Relaxed structures: GaAs0.4375Sb0.5625/Al0.6875Ga0.3125As0.4375Sb0.5625 on GaAs0.4375Sb0.5625(001)

Each layer is strained to the substrate's lattice, and an alloy is one quasirandom cell.

Bulk Al0.6875Ga0.3125As0.4375Sb0.5625, strained in its (001) plane (11 Al, 7 As, 5 Ga and 9 Sb atoms), relaxed in r2SCAN+rVV10:
32
Lattice="8.3566 0 0 0 8.3566 0 0 0 11.9055" pbc="T T T"
Al 8.248 0.103 0.774
Al 8.232 4.066 0.751
Al 4.308 4.178 0.862
Al 4.294 8.355 0.885
Sb 2.057 0.033 2.278
As 6.309 0.028 2.302
Sb 2.055 4.14 2.277
As 6.31 4.145 2.3
Ga 6.363 6.264 3.643
Al 6.283 2.088 3.728
Al 1.961 6.277 3.806
Al 2.093 2.073 3.913
As 4.236 2.068 5.173
As 8.316 2.075 5.175
Sb 4.218 6.278 5.189
As 8.295 6.287 5.186
Ga 8.328 4.177 6.513
Ga 8.269 0.011 6.594
Ga 4.198 4.065 6.612
Al 4.3 0.121 6.689
Sb 2.064 0.032 8.135
As 6.311 0.053 8.112
Sb 2.052 4.141 8.124
Sb 6.299 4.148 8.13
Al 6.275 6.387 9.513
Al 6.377 1.991 9.642
Ga 2.087 6.264 9.663
Al 1.952 2.084 9.791
Sb 4.221 2.074 11.181
As 8.283 2.07 11.198
Sb 4.234 6.282 11.172
Sb 8.306 6.276 11.177

A superlattice of the two layers (18 Al, 21 As, 30 Ga and 27 Sb atoms), relaxed in r2SCAN:
96
Lattice="8.3566 0 0 0 8.3566 0 0 0 35.5717" pbc="T T T"
Ga 0.033 0.013 0.637
Ga 8.315 4.171 0.554
Ga 4.122 0.1 0.725
Ga 4.223 4.048 0.651
As 2.05 0.045 2.095
Sb 2.06 4.152 2.098
Sb 6.287 0.036 2.222
Sb 6.302 4.136 2.221
Ga 2.084 6.372 3.507
Ga 1.989 2.005 3.625
Ga 6.261 6.267 3.724
Ga 6.387 2.084 3.84
As 0.08 2.067 5.195
Sb 4.12 2.074 5.192
Sb 0.067 6.279 5.175
Sb 4.1 6.286 5.185
Ga 0.116 4.073 6.642
Ga 0.098 0.094 6.664
Ga 4.044 4.177 6.745
Ga 4.06 0.003 6.772
As 2.044 0.026 8.171
Sb 6.291 0.027 8.161
As 2.045 4.149 8.171
Sb 6.29 4.15 8.16
Ga 1.992 6.268 9.5
Ga 2.074 2.086 9.582
Ga 6.383 6.28 9.683
Ga 6.266 2.075 9.767
As 0.054 2.078 11.038
As 4.112 2.062 11.037
As 0.07 6.288 11.043
Sb 4.127 6.276 11.051
Ga 0.049 4.178 12.365
Ga 0.111 0.015 12.451
Ga 4.043 0.106 12.548
Ga 4.131 4.053 12.463
Sb 6.287 0.037 13.925
Sb 6.299 4.14 13.909
As 2.046 0.046 14.016
Sb 2.056 4.156 14.028
Ga 6.267 6.263 15.411
Ga 2.083 6.378 15.445
Ga 6.376 2.091 15.526
Ga 1.981 2.004 15.553
Sb 4.206 2.077 17.007
As 8.325 2.071 17.015
Sb 4.206 6.285 17
Sb 8.327 6.279 17
Al 8.241 0.108 18.49
Al 8.279 4.064 18.472
Al 4.318 0.003 18.607
Al 4.275 4.179 18.589
Sb 2.065 0.035 19.984
As 6.318 0.033 20.032
Sb 2.06 4.144 20.037
As 6.316 4.145 19.987
Al 6.289 2.098 21.44
Ga 6.366 6.258 21.359
Al 1.965 6.294 21.534
Al 2.097 2.062 21.639
As 4.244 2.066 22.891
As 8.317 2.078 22.893
Sb 4.223 6.278 22.91
As 8.297 6.29 22.905
Ga 8.334 4.179 24.233
Ga 8.271 0.015 24.312
Ga 4.202 4.06 24.33
Al 4.306 0.12 24.407
As 6.314 0.056 25.829
Sb 2.057 4.14 25.843
Sb 6.303 4.15 25.848
Sb 2.068 0.035 25.854
Al 6.279 6.392 27.225
Al 6.379 1.991 27.358
Ga 2.091 6.263 27.381
Al 1.953 2.087 27.51
Sb 4.226 2.074 28.895
As 8.282 2.068 28.915
Sb 4.242 6.284 28.887
Sb 8.305 6.275 28.89
Al 8.256 0.1 30.394
Al 8.219 4.066 30.371
Al 4.294 0 30.504
Al 4.331 4.178 30.476
Sb 2.061 0.031 31.904
As 6.312 0.029 31.913
Sb 2.063 4.139 31.852
As 6.311 4.146 31.948
Ga 6.367 6.288 33.283
Al 6.281 2.064 33.36
Al 1.962 6.249 33.399
Al 2.089 2.099 33.505
As 4.212 2.059 34.784
As 8.329 2.074 34.786
Sb 4.201 6.268 34.805
As 8.32 6.283 34.802
